Relaxed point defects in MgSnS2 (Pnma)

Each is one defect in a periodic cell, named by the atoms that it adds and removes. Nearby atoms may have rearranged, and its site needn't be the most stable one. Unless it was free, the lattice is the bulk crystal's, which may come from another functional.

One S vacancy (Mg24S47Sn24), relaxed in HSE06+D3(BJ):
95
Lattice="11.7955 0 0 0 11.9756 0 0 0 15.3117" pbc="T T T"
Sn 6.999 0.998 0.892
Sn 1.124 4.994 0.886
Sn 6.987 4.96 0.919
Sn 1.124 8.977 0.886
Sn 6.987 9.011 0.919
Sn 1.59 0.998 1.063
S 9.518 0.998 1.351
S 3.593 4.946 1.435
S 3.593 9.026 1.435
S 9.463 4.952 1.469
S 9.463 9.019 1.469
Mg 3.975 2.811 2.582
S 0.77 3.015 2.633
S 6.473 2.95 2.59
S 0.697 6.986 2.591
S 6.576 6.986 2.592
S 0.77 10.956 2.633
S 6.473 11.021 2.59
Mg 3.975 11.16 2.582
Mg 10.1 2.95 2.668
Mg 4.099 6.986 2.671
Mg 10.01 6.986 2.664
Mg 10.1 11.021 2.668
Mg 1.203 3.004 5.017
S 3.671 2.967 5.025
Mg 7.028 2.981 4.955
S 9.517 2.98 5.029
Mg 1.155 6.986 4.979
Mg 7.071 6.986 4.969
Mg 1.203 10.968 5.017
S 3.671 11.004 5.025
Mg 7.028 10.99 4.955
S 9.517 10.991 5.029
S 3.632 6.986 5.054
S 9.549 6.986 5.053
S 0.629 0.998 6.238
S 0.635 4.996 6.25
S 6.543 4.987 6.22
S 0.635 8.975 6.25
S 6.543 8.984 6.22
S 6.543 0.998 6.257
Sn 9.943 0.998 6.746
Sn 4.07 4.982 6.744
Sn 4.07 8.989 6.744
Sn 4.058 0.998 6.755
Sn 9.949 4.979 6.751
Sn 9.949 8.993 6.751
Sn 7.729 2.993 8.538
Sn 1.835 6.986 8.544
Sn 7.728 6.986 8.547
Sn 7.729 10.979 8.538
Sn 1.827 2.992 8.555
Sn 1.827 10.979 8.555
S 5.252 3.001 9.071
S 11.149 2.997 9.086
S 5.246 6.986 9.076
S 11.154 6.986 9.073
S 5.252 10.97 9.071
S 11.149 10.974 9.086
S 8.15 0.998 10.242
S 2.243 0.998 10.263
Mg 4.722 0.998 10.313
Mg 10.625 0.998 10.338
S 2.251 4.994 10.261
Mg 4.728 4.989 10.336
S 8.148 4.995 10.25
Mg 10.624 4.996 10.338
S 2.251 8.977 10.261
Mg 4.728 8.983 10.336
S 8.148 8.976 10.25
Mg 10.624 8.976 10.338
Mg 1.742 0.998 12.646
Mg 7.703 0.998 12.629
Mg 1.743 4.999 12.635
Mg 7.716 4.993 12.642
Mg 1.743 8.972 12.635
Mg 7.716 8.978 12.642
S 5.222 0.998 12.688
S 11.074 0.998 12.735
S 5.227 4.994 12.721
S 11.071 4.988 12.729
S 5.227 8.978 12.721
S 11.071 8.983 12.729
S 2.315 2.999 13.873
S 8.2 2.991 13.895
S 2.307 6.986 13.898
S 8.189 6.986 13.921
S 2.315 10.973 13.873
S 8.2 10.98 13.895
Sn 4.787 3.005 14.372
Sn 4.782 6.986 14.443
Sn 10.665 6.986 14.425
Sn 4.787 10.966 14.372
Sn 10.683 2.969 14.481
Sn 10.683 11.002 14.481
